Relaxed structures from a DFT study of Ag on Si's site in GeSi3 (P-4m2)

They can include metastable forms and reference structures, such as a clean host or a free molecule. Learned potentials proposed many of the starting structures, and made any amorphous part.

A periodic cell (AgGe12Si35, charge -3), relaxed in r2SCAN:
48
Lattice="-3.8855 -7.7711 -5.4926 3.8855 -7.7711 5.4926 -7.7711 3.8855 5.4926" pbc="T T T"
Si -5.815 -5.838 -2.816
Si -1.931 -9.709 -2.685
Si -1.952 -11.663 -1.437
Si -5.807 -7.752 -1.411
Si -1.931 -7.79 -1.395
Si -5.803 -3.917 -1.432
Si -1.922 -3.875 -1.396
Ge -0.046 -11.69 -0.002
Ge -3.852 -7.804 0.006
Ge -0.029 -7.806 0.018
Ge -7.768 -7.748 -0.008
Ge -7.724 -3.856 -0.003
Ge -3.851 -3.851 0
Ge -0.023 -3.821 0.026
Si 0.007 -13.62 1.38
Si -3.914 -9.726 1.422
Si 0.007 -9.745 1.411
Si -7.774 -5.808 1.412
Si -3.877 -5.824 1.379
Si 0.015 -5.813 1.36
Si -7.75 -1.932 1.4
Si -3.875 -1.933 1.438
Si 0.045 -1.904 1.433
Si -1.946 -9.726 2.743
Si -1.918 -5.816 2.72
Si 1.932 -5.831 2.733
Ag -9.707 -1.95 2.74
Si -5.824 -1.918 2.724
Si -1.914 -1.923 2.749
Si -5.842 -9.729 2.775
Si 1.908 -9.727 2.798
Si -5.815 -5.829 2.751
Si 1.924 -7.779 4.049
Si -5.839 -11.671 4.12
Si -5.838 -7.77 4.108
Si -1.941 -7.753 4.057
Si -5.852 -3.87 4.082
Si -1.943 -3.88 4.081
Si -5.857 0.009 4.095
Ge -3.855 -7.786 5.491
Ge -0.007 -7.774 5.492
Ge 3.836 -7.759 5.483
Ge -3.9 -3.892 5.495
Ge -0.003 -3.896 5.498
Si -3.929 -5.84 6.909
Si -0.034 -5.84 6.907
Si -3.884 -1.935 6.888
Si -1.976 -5.823 8.244

A periodic cell (AgGe12Si35, charge -1), relaxed in r2SCAN:
48
Lattice="-3.8855 -7.7711 -5.4926 3.8855 -7.7711 5.4926 -7.7711 3.8855 5.4926" pbc="T T T"
Si -5.845 -5.83 -2.832
Si -5.806 -3.907 -1.461
Si -1.96 -11.59 -1.447
Si -5.82 -7.734 -1.423
Si -1.898 -7.696 -1.31
Si -1.971 -3.927 -1.271
Ge -7.72 -3.877 -0.059
Ge -0.049 -11.654 -0.048
Ge -3.89 -11.634 -0.019
Ge -3.876 -7.746 0.002
Ge -3.919 -3.844 0.04
Ge 0.005 -3.844 0.029
Si -0.05 -13.587 1.347
Si -3.896 -9.706 1.399
Si -0.004 -9.749 1.389
Si -7.757 -5.799 1.382
Si -3.897 -5.81 1.422
Si 0.019 -5.808 1.411
Si -7.714 -1.977 1.371
Si -3.864 -1.897 1.436
Si 0.022 -1.881 1.404
Si 1.92 -9.811 2.744
Si -5.833 -9.71 2.74
Si -1.942 -9.708 2.724
Si -1.932 -5.807 2.735
Si -9.695 -5.707 2.729
Ag -9.717 -1.906 2.675
Si -5.808 -1.921 2.717
Si -1.914 -1.917 2.748
Si -5.834 -5.822 2.759
Si -5.826 -11.659 4.08
Si -5.837 -7.774 4.093
Si -1.943 -7.758 4.059
Si 1.937 -7.807 4.058
Si -5.827 -3.864 4.077
Si -1.95 -3.87 4.082
Si -5.848 0.015 4.076
Ge -3.866 -7.798 5.471
Ge -0.001 -7.761 5.473
Ge -7.738 -3.886 5.53
Ge -3.898 -3.893 5.496
Ge -3.891 0.02 5.473
Si -3.914 -5.86 6.886
Si -0.038 -5.816 6.878
Si -3.887 -1.932 6.879
Si -1.974 -5.821 8.219
Si -5.824 -1.926 8.231
Ge -3.908 -3.868 10.938

A periodic cell (AgGe12Si35, charge -1, atomic moments summing to 1 μB), relaxed in r2SCAN:
48
Lattice="-3.8855 -7.7711 -5.4926 3.8855 -7.7711 5.4926 -7.7711 3.8855 5.4926" pbc="T T T"
Si -5.909 -5.83 -2.774
Si -1.955 -11.657 -1.417
Si -5.826 -7.764 -1.418
Si -1.933 -7.814 -1.399
Si -5.835 -3.893 -1.42
Si -1.941 -3.851 -1.391
Ge -0.036 -11.678 0.006
Ge -7.757 -7.765 0.006
Ge -3.875 -7.777 -0.012
Ge -7.745 -3.859 0.023
Ge -3.881 -3.878 -0.009
Si -0.108 -13.605 1.429
Si -3.907 -9.717 1.404
Si -0.018 -9.731 1.394
Si -7.742 -5.823 1.408
Si -3.878 -5.83 1.393
Si 0.002 -5.828 1.379
Si -7.654 -1.937 1.445
Si -3.832 -1.934 1.404
Si 0.033 -1.927 1.393
Si -1.957 -9.713 2.739
Si 1.909 -9.714 2.744
Si -9.694 -5.832 2.735
Si -1.93 -5.824 2.734
Si 1.933 -5.828 2.734
Ag -9.716 -1.942 2.669
Si -5.739 -1.936 2.744
Si -1.9 -1.935 2.735
Si -5.835 -9.717 2.766
Si -5.808 -5.837 2.767
Si -5.833 -11.647 4.127
Si -5.831 -7.782 4.122
Si -1.949 -7.765 4.074
Si 1.925 -7.772 4.078
Si -5.812 -3.881 4.089
Si -1.943 -3.881 4.075
Si -5.818 0.002 4.095
Ge -3.865 -7.785 5.517
Ge -0.014 -7.765 5.493
Ge 3.853 -7.754 5.498
Ge -7.777 -3.899 5.479
Ge -3.878 -3.892 5.504
Ge -0.013 -3.885 5.492
Ge -7.774 0.014 5.482
Si -3.909 -5.833 6.91
Si -0.069 -5.825 6.901
Si -3.885 -1.942 6.898
Si -1.983 -5.817 8.266

A periodic cell (AgGe12Si35, charge +1), relaxed in r2SCAN:
48
Lattice="-3.8855 -7.7711 -5.4926 3.8855 -7.7711 5.4926 -7.7711 3.8855 5.4926" pbc="T T T"
Si -5.988 -5.821 -2.735
Si -1.955 -11.668 -1.391
Si -5.839 -7.776 -1.426
Si -1.938 -7.843 -1.429
Si -5.862 -3.865 -1.398
Si -1.955 -3.837 -1.427
Ge -0.017 -15.521 0.019
Ge -0.021 -11.664 0.015
Ge -7.745 -7.783 0.012
Ge -3.883 -7.758 -0.047
Ge -3.887 -3.903 -0.039
Ge -7.769 -3.859 0.058
Si -3.902 -9.71 1.391
Si -0.043 -9.714 1.391
Si -7.717 -5.842 1.412
Si -3.877 -5.837 1.394
Si -0.017 -5.836 1.387
Si -3.795 -1.94 1.38
Si 0.025 -1.946 1.372
Si -0.189 -13.59 1.494
Si -7.578 -1.933 1.507
Ag -9.714 -1.947 2.586
Si -1.971 -9.698 2.738
Si 1.904 -9.685 2.705
Si -9.684 -5.856 2.682
Si -1.944 -5.829 2.739
Si -1.886 -1.948 2.722
Si -5.824 -9.705 2.762
Si -5.796 -5.847 2.776
Si -5.662 -1.954 2.768
Si -5.828 -11.624 4.141
Si -5.821 -7.793 4.141
Si -1.957 -7.769 4.092
Si 1.919 -7.748 4.11
Si -5.787 -3.899 4.101
Si -1.941 -3.884 4.07
Si -5.792 0.002 4.1
Ge -7.776 -3.878 5.44
Ge -7.774 -0.022 5.434
Ge -3.873 -7.777 5.548
Ge -0.021 -7.761 5.496
Ge -3.86 -3.889 5.507
Ge -0.019 -3.877 5.483
Si -3.898 -5.817 6.923
Si -0.102 -5.813 6.9
Si -3.878 -1.949 6.911
Si -5.84 -1.94 8.208
Si -1.99 -5.81 8.288

A periodic cell (AgGe12Si35, charge +1, atomic moments summing to 0.9 μB), relaxed in r2SCAN:
48
Lattice="-3.8855 -7.7711 -5.4926 3.8855 -7.7711 5.4926 -7.7711 3.8855 5.4926" pbc="T T T"
Si -5.852 -5.834 -2.755
Si -1.951 -11.648 -1.403
Si -5.828 -7.768 -1.406
Si -5.824 -3.884 -1.416
Si -1.942 -7.835 -1.311
Si -1.95 -3.826 -1.306
Ge -7.768 -7.767 -0.007
Ge -3.903 -7.774 0.016
Ge -7.766 -3.898 -0.021
Ge -3.908 -3.884 0.019
Si -0.091 -13.599 1.343
Si -7.681 -1.938 1.347
Si -3.895 -9.731 1.415
Si -0.007 -9.734 1.416
Si -7.756 -5.826 1.398
Si -3.886 -5.83 1.42
Si 0.002 -5.825 1.414
Si -3.876 -1.926 1.422
Si -0.001 -1.921 1.417
Si -5.836 -9.715 2.744
Si -1.95 -9.71 2.742
Si -9.702 -5.802 2.717
Si -1.938 -5.817 2.747
Ag -9.714 -1.943 2.728
Si -5.828 -5.825 2.753
Si -5.811 -1.941 2.761
Si -1.934 -1.941 2.753
Si -5.827 -11.658 4.081
Si -5.827 -7.775 4.083
Si -1.938 -7.766 4.076
Si 1.932 -7.777 4.097
Si -5.827 -3.889 4.095
Si -1.947 -3.884 4.092
Si -5.825 0.012 4.089
Ge -3.881 -7.752 5.471
Ge -0.008 -7.777 5.49
Ge -7.774 -7.747 5.466
Ge -7.756 -3.89 5.51
Ge -3.889 -3.886 5.494
Ge -0.004 -3.88 5.486
Ge -7.751 0.009 5.501
Si -3.885 -5.83 6.895
Si -0.019 -5.828 6.885
Si -3.886 -1.941 6.888
Si -5.83 -5.855 8.221
Si -1.948 -5.83 8.234
Si -5.824 -1.941 8.225
Ge -3.883 -3.911 10.956

A periodic cell (AgGe12Si35, charge -2, atomic moments summing to 0.5 μB), relaxed in r2SCAN:
48
Lattice="-3.8855 -7.7711 -5.4926 3.8855 -7.7711 5.4926 -7.7711 3.8855 5.4926" pbc="T T T"
Si -5.837 -5.841 -2.812
Si -1.929 -9.653 -2.72
Si -1.958 -11.629 -1.437
Si -5.816 -7.752 -1.41
Si -5.806 -3.915 -1.439
Si -1.933 -7.748 -1.335
Si -1.936 -3.907 -1.33
Ge -0.049 -11.682 -0.016
Ge -7.772 -7.752 -0.005
Ge -3.877 -7.788 0.024
Ge -0.002 -7.796 0.031
Ge -7.723 -3.862 -0.021
Ge -3.881 -3.862 0.023
Ge 0 -3.843 0.033
Si -0.033 -13.614 1.37
Si 0.001 -9.754 1.401
Si -3.911 -9.729 1.42
Si -7.765 -5.802 1.401
Si -3.889 -5.824 1.409
Si 0.02 -5.819 1.391
Si -7.726 -1.938 1.386
Si -3.865 -1.924 1.434
Si 0.034 -1.901 1.419
Si -1.945 -9.722 2.738
Si -1.923 -5.815 2.731
Si 1.941 -5.827 2.745
Ag -9.715 -1.943 2.703
Si -5.811 -1.923 2.721
Si 1.92 -9.778 2.766
Si -5.842 -9.725 2.768
Si -5.827 -5.829 2.763
Si -1.914 -1.927 2.751
Si -5.833 -11.669 4.108
Si -5.839 -7.775 4.108
Si -1.936 -7.758 4.057
Si 1.934 -7.806 4.054
Si -5.842 -3.868 4.083
Si -1.944 -3.879 4.086
Si -5.846 0.006 4.089
Ge -3.853 -7.789 5.476
Ge -0.001 -7.776 5.484
Ge 3.848 -7.765 5.47
Ge -3.899 -3.893 5.497
Ge -0.005 -3.891 5.495
Si -3.915 -5.851 6.895
Si -0.037 -5.839 6.899
Si -3.886 -1.937 6.888
Si -1.974 -5.826 8.239

A periodic cell (AgGe12Si35, atomic moments summing to 0.5 μB), relaxed in r2SCAN:
48
Lattice="-3.8855 -7.7711 -5.4926 3.8855 -7.7711 5.4926 -7.7711 3.8855 5.4926" pbc="T T T"
Si -5.925 -5.825 -2.782
Si -1.959 -11.632 -1.423
Si -5.831 -7.754 -1.423
Si -1.924 -7.775 -1.359
Si -5.839 -3.883 -1.427
Si -1.949 -3.878 -1.36
Ge -0.039 -11.661 -0.02
Ge -7.76 -7.76 -0.001
Ge -3.886 -7.757 -0.015
Ge -7.748 -3.861 0.008
Ge -3.895 -3.882 -0.01
Si -0.133 -13.582 1.42
Si -3.903 -9.712 1.397
Si -0.026 -9.734 1.388
Si -7.738 -5.815 1.402
Si -3.888 -5.824 1.407
Si 0.001 -5.824 1.394
Si -7.639 -1.933 1.441
Si -3.825 -1.923 1.401
Si 0.022 -1.911 1.387
Ag -9.723 -1.942 2.628
Si -1.959 -9.704 2.73
Si 1.914 -9.748 2.716
Si -9.694 -5.784 2.708
Si -1.936 -5.815 2.733
Si -5.729 -1.938 2.741
Si -1.901 -1.931 2.734
Si -5.831 -9.707 2.753
Si -5.815 -5.832 2.77
Si -5.83 -11.639 4.115
Si -5.83 -7.783 4.117
Si -1.947 -7.761 4.069
Si 1.927 -7.779 4.08
Si -5.806 -3.879 4.09
Si -1.945 -3.876 4.074
Si -5.814 0.009 4.086
Ge -3.865 -7.779 5.503
Ge -0.011 -7.763 5.481
Ge 3.861 -7.749 5.479
Ge -7.757 -3.888 5.487
Ge -3.877 -3.884 5.5
Ge -0.013 -3.872 5.477
Ge -7.763 0.009 5.477
Si -3.903 -5.832 6.901
Si -0.074 -5.816 6.887
Si -3.883 -1.935 6.894
Si -5.834 -1.934 8.217
Si -1.982 -5.813 8.254

A periodic cell (AgGe12Si35, atomic moments summing to 1.4 μB), relaxed in r2SCAN:
48
Lattice="-3.8855 -7.7711 -5.4926 3.8855 -7.7711 5.4926 -7.7711 3.8855 5.4926" pbc="T T T"
Si -5.838 -5.822 -2.762
Ag -1.939 -5.815 -2.736
Si -1.948 -11.654 -1.419
Si -1.944 -7.852 -1.364
Si -5.827 -7.758 -1.415
Si -5.822 -3.876 -1.421
Si -1.939 -3.784 -1.359
Ge -3.887 -11.645 -0.012
Ge -7.77 -7.758 -0.012
Ge -3.892 -7.777 0.001
Ge -0.002 -7.775 -0.001
Ge -7.766 -3.88 -0.016
Ge -3.889 -3.863 0.001
Si -0.062 -13.593 1.342
Si -7.699 -1.924 1.343
Si -3.897 -9.718 1.405
Si -0.002 -9.716 1.406
Si -7.765 -5.819 1.389
Si -3.881 -5.82 1.386
Si 0.001 -5.816 1.383
Si -3.882 -1.918 1.405
Si 0.007 -1.917 1.407
Si -5.835 -9.708 2.744
Si -1.95 -9.701 2.74
Si 1.936 -9.687 2.737
Si -9.707 -5.832 2.731
Si -5.823 -5.816 2.734
Si -1.936 -5.809 2.728
Si -1.935 -1.927 2.742
Si -5.819 -1.926 2.751
Si -5.832 -11.65 4.079
Si -5.829 -7.759 4.075
Si -1.939 -7.75 4.065
Si 1.932 -7.75 4.077
Si -5.831 -3.879 4.08
Si -1.942 -3.873 4.074
Si -5.832 0.021 4.082
Ge -0.006 -7.757 5.484
Ge -7.776 -7.747 5.471
Ge -3.88 -7.743 5.473
Ge -3.886 -3.872 5.481
Ge -7.764 0.029 5.494
Si -3.893 -5.811 6.885
Si -0.016 -5.816 6.88
Si -3.883 -1.932 6.88
Si -1.951 -5.817 8.229
Si -5.829 -1.93 8.215
Ge -3.893 -3.892 10.961

A periodic cell (AgGe12Si35, charge -3), relaxed in r2SCAN:
48
Lattice="-3.8855 -7.7711 -5.4926 3.8855 -7.7711 5.4926 -7.7711 3.8855 5.4926" pbc="T T T"
Si -1.952 -9.677 -2.745
Si -5.907 -5.862 -2.703
Si -1.923 -11.619 -1.426
Si -5.871 -7.776 -1.387
Si -1.886 -7.743 -1.386
Si -5.877 -3.93 -1.402
Si -1.892 -3.898 -1.39
Ge -0.03 -15.403 0.006
Ge -3.861 -11.664 0.009
Ge -7.78 -7.779 0.045
Ge -3.877 -7.758 -0.019
Ge -3.877 -3.86 -0.035
Ge -7.791 -3.837 0.038
Ge 0.014 -3.796 0.049
Ge 0.012 -7.71 0.057
Si -3.895 -9.703 1.393
Si -0.008 -9.691 1.352
Si -7.77 -5.807 1.415
Si -3.872 -5.798 1.376
Si 0.013 -5.756 1.428
Si -3.852 -1.938 1.399
Si 0.032 -1.826 1.36
Ag -0.009 -13.435 1.542
Si -7.769 -1.916 1.48
Si 1.898 -9.759 2.725
Si -1.941 -9.75 2.735
Si -5.798 -5.824 2.733
Si -1.903 -1.937 2.74
Si -5.827 -9.729 2.767
Si -1.942 -5.841 2.757
Si 1.927 -5.839 2.792
Si -9.666 -1.926 2.812
Si -5.787 -1.941 2.75
Si -5.863 -11.689 4.1
Si -1.949 -7.806 4.091
Si 1.964 -7.828 4.068
Si -5.844 -7.746 4.073
Si -5.827 -3.883 4.097
Si -1.927 -3.89 4.089
Si -5.826 0 4.101
Ge -7.775 -7.681 5.434
Ge -3.904 -7.781 5.507
Ge 0.02 -7.766 5.483
Ge -3.883 -3.875 5.509
Si -3.916 -5.836 6.899
Si -0.02 -5.842 6.915
Si -3.908 -1.947 6.933
Si -1.959 -5.843 8.221

A periodic cell (AgGe12Si35, charge -1), relaxed in r2SCAN:
48
Lattice="-3.8855 -7.7711 -5.4926 3.8855 -7.7711 5.4926 -7.7711 3.8855 5.4926" pbc="T T T"
Si -1.932 -9.646 -2.724
Si -5.918 -5.808 -2.699
Si -1.972 -11.631 -1.444
Si -5.868 -7.727 -1.37
Si -1.895 -7.727 -1.369
Si -5.877 -3.891 -1.362
Si -1.914 -3.875 -1.361
Ge -3.88 -11.661 0.011
Ge -7.781 -7.766 0.043
Ge 0.015 -7.813 0.038
Ge -3.878 -7.742 -0.017
Ge -3.888 -3.86 -0.001
Ge 0.001 -3.808 0.04
Ge -7.785 -3.837 0.054
Si -0.013 -9.817 1.423
Si -3.876 -9.694 1.373
Si -7.773 -5.806 1.423
Si -3.878 -5.808 1.399
Si -0.006 -5.817 1.408
Si -3.855 -1.929 1.42
Si 0.021 -1.804 1.426
Ag 0.003 -13.593 1.529
Si -7.743 -1.912 1.479
Si -5.809 -9.705 2.716
Si 1.925 -9.748 2.746
Si -5.813 -5.8 2.741
Si 1.919 -5.822 2.739
Si -1.96 -9.734 2.759
Si -1.942 -5.821 2.758
Si -9.63 -1.911 2.808
Si -5.789 -1.919 2.765
Si -1.923 -1.891 2.765
Si -5.797 -11.649 4.057
Si -5.809 -7.763 4.06
Si -1.939 -7.777 4.098
Si 1.909 -7.78 4.056
Si -5.821 -3.875 4.103
Si -1.926 -3.863 4.086
Si -5.83 0.027 4.113
Ge -7.783 -7.817 5.371
Ge -3.887 -7.782 5.508
Ge 0.003 -7.762 5.51
Ge -3.876 -3.874 5.498
Si -3.914 -5.827 6.892
Si -0.031 -5.826 6.928
Si -3.9 -1.945 6.913
Si -1.973 -5.834 8.216
Ge -3.883 -3.813 10.848

A periodic cell (AgGe12Si35, charge -1, atomic moments summing to 1 μB), relaxed in r2SCAN:
48
Lattice="-3.8855 -7.7711 -5.4926 3.8855 -7.7711 5.4926 -7.7711 3.8855 5.4926" pbc="T T T"
Si -5.974 -5.835 -2.769
Si -1.941 -11.645 -1.407
Si -5.855 -7.755 -1.432
Si -1.898 -7.746 -1.411
Si -5.857 -3.911 -1.431
Si -1.906 -3.901 -1.407
Ge -7.766 -7.781 0.016
Ge -3.882 -7.756 -0.046
Ge -7.761 -3.872 0.017
Ge -3.881 -3.896 -0.043
Si -3.903 -9.704 1.365
Si -0.016 -9.728 1.412
Si -7.753 -5.828 1.404
Si -3.878 -5.827 1.376
Si 0.011 -5.827 1.41
Si -3.845 -1.956 1.372
Si -7.686 -1.936 1.429
Si 0.037 -1.922 1.405
Ag 0.005 -13.596 1.559
Si -5.828 -9.715 2.743
Si -1.973 -9.724 2.732
Si 1.915 -9.735 2.75
Si -5.804 -5.825 2.742
Si -1.942 -5.832 2.738
Si -9.575 -1.932 2.745
Si -5.756 -1.943 2.742
Si -1.919 -1.935 2.727
Si -9.69 -5.806 2.751
Si 1.94 -5.833 2.761
Si -5.825 -11.658 4.092
Si -5.827 -7.77 4.088
Si -1.955 -7.781 4.075
Si 1.937 -7.788 4.086
Si -5.813 -3.886 4.089
Si -1.945 -3.881 4.07
Si -5.816 0 4.087
Ge -3.884 -7.78 5.503
Ge -0.012 -7.777 5.482
Ge -7.777 -7.74 5.464
Ge -7.756 -3.894 5.508
Ge -3.88 -3.889 5.502
Ge -0.012 -3.893 5.483
Ge -7.753 0.013 5.506
Si -3.926 -5.836 6.898
Si -0.09 -5.837 6.887
Si -3.896 -1.951 6.906
Si -1.996 -5.83 8.234
Ge -3.892 -3.902 10.954

A periodic cell (AgGe12Si35, charge +1, atomic moments summing to 1 μB), relaxed in r2SCAN:
48
Lattice="-3.8855 -7.7711 -5.4926 3.8855 -7.7711 5.4926 -7.7711 3.8855 5.4926" pbc="T T T"
Si -5.948 -5.83 -2.671
Si -1.962 -11.655 -1.436
Si -5.835 -7.784 -1.38
Si -1.932 -7.789 -1.384
Si -5.835 -3.874 -1.38
Si -1.944 -3.862 -1.377
Ge -3.879 -7.763 -0.002
Ge -7.777 -3.885 0.015
Ge -3.886 -3.879 0.008
Si -0.007 -9.756 1.435
Si -3.88 -9.714 1.382
Si -7.761 -5.832 1.401
Si -3.876 -5.826 1.397
Si -0.006 -5.832 1.41
Si -7.741 -1.935 1.408
Si -3.875 -1.939 1.406
Si 0.003 -1.9 1.426
Ag -0.004 -13.599 1.469
Si -5.82 -9.716 2.718
Si -1.958 -9.721 2.748
Si -9.701 -5.804 2.732
Si -5.816 -5.815 2.731
Si -1.943 -5.83 2.749
Si -9.598 -1.938 2.818
Si -5.805 -1.942 2.754
Si -1.943 -1.935 2.751
Si -5.8 -11.655 4.06
Si -5.797 -7.775 4.06
Si -1.94 -7.776 4.088
Si 1.91 -7.776 4.066
Si -5.815 -3.892 4.088
Si -1.935 -3.885 4.083
Si -5.82 0.006 4.085
Ge -7.766 -7.711 5.378
Ge -3.879 -7.777 5.491
Ge -0.006 -7.781 5.493
Ge -7.755 -3.902 5.485
Ge -3.875 -3.888 5.487
Ge 0.004 -3.881 5.482
Ge -7.76 0.014 5.484
Ge -3.894 -0.006 5.508
Si -3.893 -5.832 6.88
Si -0.023 -5.827 6.876
Si -3.888 -1.956 6.893
Si -5.823 -5.852 8.225
Si -1.957 -5.843 8.217
Si -5.833 -1.947 8.22
Ge -3.882 -3.94 10.867

A periodic cell (AgGe12Si35, charge +3), relaxed in r2SCAN:
48
Lattice="-3.8855 -7.7711 -5.4926 3.8855 -7.7711 5.4926 -7.7711 3.8855 5.4926" pbc="T T T"
Si -5.955 -5.825 -2.645
Si -1.965 -11.657 -1.415
Si -5.806 -7.803 -1.392
Si -1.967 -7.823 -1.39
Si -5.796 -3.851 -1.39
Si -1.977 -3.855 -1.392
Ge -3.894 -11.633 -0.01
Ge -3.887 -7.769 0.019
Ge -7.763 -3.913 0
Ge -3.884 -3.889 0.026
Ag -0.017 -13.591 1.378
Si -3.887 -9.712 1.404
Si -7.749 -5.845 1.394
Si -3.876 -5.833 1.41
Si -0.012 -5.836 1.427
Si -0.009 -1.971 1.436
Si -7.753 -1.939 1.369
Si -3.89 -1.938 1.403
Si -0.006 -9.688 1.471
Si -5.834 -9.71 2.732
Si -9.699 -5.828 2.709
Si -5.821 -5.816 2.736
Si -1.958 -1.954 2.746
Si -1.962 -9.692 2.757
Si -1.945 -5.825 2.754
Si -9.598 -1.959 2.821
Si -5.814 -1.949 2.758
Si -5.788 -11.648 4.068
Si -5.792 -7.774 4.082
Si -1.948 -7.757 4.097
Si 1.917 -7.748 4.091
Si -5.815 -3.892 4.089
Si -1.947 -3.884 4.089
Si -5.816 0 4.077
Ge -7.766 -7.586 5.387
Ge -7.761 -0.036 5.45
Ge -7.752 3.727 5.39
Ge -3.876 -7.76 5.496
Ge -0.013 -7.787 5.49
Ge -7.76 -3.876 5.457
Ge -3.877 -3.89 5.49
Ge -3.89 -0.008 5.493
Si 0 -5.819 6.845
Si -3.879 -5.823 6.887
Si -3.88 -1.956 6.886
Si -5.801 -5.831 8.232
Si -1.94 -5.845 8.229
Si -5.817 -1.938 8.218

A periodic cell (AgGe12Si35, charge -2, atomic moments summing to 0.5 μB), relaxed in r2SCAN:
48
Lattice="-3.8855 -7.7711 -5.4926 3.8855 -7.7711 5.4926 -7.7711 3.8855 5.4926" pbc="T T T"
Si -5.911 -5.835 -2.711
Si -1.943 -11.633 -1.445
Si -5.868 -7.751 -1.392
Si -1.889 -7.738 -1.393
Si -5.88 -3.913 -1.389
Si -1.9 -3.892 -1.383
Ge -3.876 -7.763 -0.032
Ge 0.016 -7.808 0.034
Ge -3.882 -3.874 -0.028
Ge -7.789 -3.849 0.038
Ge 0.012 -3.841 0.035
Si -0.011 -9.794 1.377
Si -3.884 -9.711 1.37
Si -7.767 -5.82 1.407
Si -3.87 -5.818 1.375
Si 0.006 -5.829 1.397
Si -3.852 -1.946 1.396
Si 0.028 -1.861 1.382
Ag 0.001 -13.6 1.521
Si -7.753 -1.923 1.465
Si 1.911 -9.756 2.728
Si -5.817 -9.718 2.729
Si -1.952 -9.746 2.74
Si -9.71 -5.783 2.747
Si -5.8 -5.815 2.725
Si -1.937 -5.836 2.745
Si -5.786 -1.934 2.743
Si -1.912 -1.917 2.741
Si 1.923 -5.838 2.751
Si -9.643 -1.92 2.797
Si 1.936 -7.81 4.048
Si -5.823 -11.673 4.061
Si -5.828 -7.758 4.054
Si -1.942 -7.794 4.084
Si -5.82 -3.883 4.086
Si -1.925 -3.878 4.075
Si -5.824 0.007 4.093
Ge -7.777 -7.81 5.406
Ge -3.895 -7.789 5.495
Ge 0.015 -7.777 5.485
Ge -3.876 -3.891 5.491
Ge 0.016 -3.904 5.489
Ge -3.892 -0.017 5.525
Si -3.914 -5.842 6.888
Si -0.023 -5.848 6.909
Si -3.902 -1.96 6.91
Si -1.963 -5.841 8.206
Ge -3.894 -3.847 10.895

A periodic cell (AgGe12Si35, atomic moments summing to 0.5 μB), relaxed in r2SCAN:
48
Lattice="-3.8855 -7.7711 -5.4926 3.8855 -7.7711 5.4926 -7.7711 3.8855 5.4926" pbc="T T T"
Si -5.97 -5.818 -2.771
Si -1.967 -11.643 -1.426
Si -5.839 -7.738 -1.419
Si -1.894 -7.744 -1.39
Si -5.85 -3.9 -1.411
Si -1.915 -3.896 -1.393
Ge -7.76 -7.766 0.013
Ge -3.874 -7.742 -0.034
Ge -7.761 -3.86 0.028
Ge -3.882 -3.881 -0.028
Si -0.025 -9.78 1.442
Si -3.892 -9.691 1.371
Si -7.75 -5.821 1.41
Si -3.88 -5.817 1.391
Si -0.001 -5.824 1.409
Si -7.677 -1.921 1.449
Si -3.836 -1.945 1.392
Si 0.035 -1.859 1.43
Ag 0.018 -13.592 1.56
Si -5.822 -9.701 2.727
Si -5.808 -5.816 2.747
Si -1.944 -5.819 2.746
Si 1.931 -5.823 2.739
Si -1.916 -1.915 2.742
Si -1.977 -9.718 2.751
Si 1.918 -9.743 2.754
Si -9.681 -5.782 2.756
Si -9.576 -1.938 2.753
Si -5.748 -1.938 2.754
Si -5.805 -11.636 4.081
Si -5.817 -7.774 4.092
Si -1.948 -7.766 4.086
Si 1.915 -7.774 4.073
Si -5.812 -3.886 4.099
Si -1.938 -3.868 4.077
Si -5.816 0.012 4.094
Ge -7.796 -7.78 5.425
Ge -3.879 -7.775 5.511
Ge -0.012 -7.771 5.496
Ge -7.753 -3.919 5.512
Ge -3.874 -3.876 5.499
Ge -0.011 -3.878 5.491
Ge -7.758 0.043 5.5
Si -3.933 -5.822 6.898
Si -0.096 -5.821 6.896
Si -3.895 -1.941 6.904
Si -2.009 -5.826 8.237
Ge -3.892 -3.857 10.902

A periodic cell (AgGe12Si35, charge +2, atomic moments summing to 0.5 μB), relaxed in r2SCAN:
48
Lattice="-3.8855 -7.7711 -5.4926 3.8855 -7.7711 5.4926 -7.7711 3.8855 5.4926" pbc="T T T"
Si -6 -5.831 -2.721
Si -1.959 -11.661 -1.398
Si -5.82 -7.786 -1.42
Si -1.943 -7.798 -1.401
Si -5.813 -3.876 -1.419
Si -1.953 -3.876 -1.404
Ge -3.886 -7.759 -0.013
Ge -7.753 -3.906 -0.003
Ge -3.885 -3.9 -0.009
Si -3.895 -9.704 1.385
Si -7.746 -5.844 1.396
Si -3.88 -5.834 1.397
Si -0.003 -5.836 1.427
Si -3.862 -1.95 1.382
Si 0.01 -1.962 1.439
Si -7.685 -1.942 1.382
Ag -0.004 -13.594 1.482
Si -0.015 -9.696 1.467
Si -5.832 -9.707 2.734
Si -1.975 -9.697 2.749
Si -9.685 -5.824 2.729
Si -5.816 -5.823 2.743
Si -1.947 -5.827 2.746
Si -5.773 -1.952 2.747
Si -1.945 -1.953 2.738
Si 1.946 -9.716 2.755
Si -9.548 -1.956 2.767
Si -5.802 -11.64 4.087
Si -5.8 -7.781 4.096
Si -1.953 -7.761 4.089
Si 1.916 -7.75 4.103
Si -5.807 -3.894 4.088
Si -1.95 -3.886 4.082
Si -5.812 -0.003 4.077
Ge -7.768 -7.636 5.426
Ge -7.764 3.777 5.425
Ge -3.874 -7.763 5.505
Ge -0.023 -7.779 5.492
Ge -7.756 -3.879 5.464
Ge -3.878 -3.888 5.496
Ge -0.02 -3.867 5.483
Ge -7.755 -0.025 5.458
Ge -3.881 -0.005 5.489
Si -3.909 -5.822 6.896
Si -0.077 -5.816 6.862
Si -3.882 -1.951 6.89
Si -1.988 -5.836 8.242
Si -5.817 -1.937 8.229
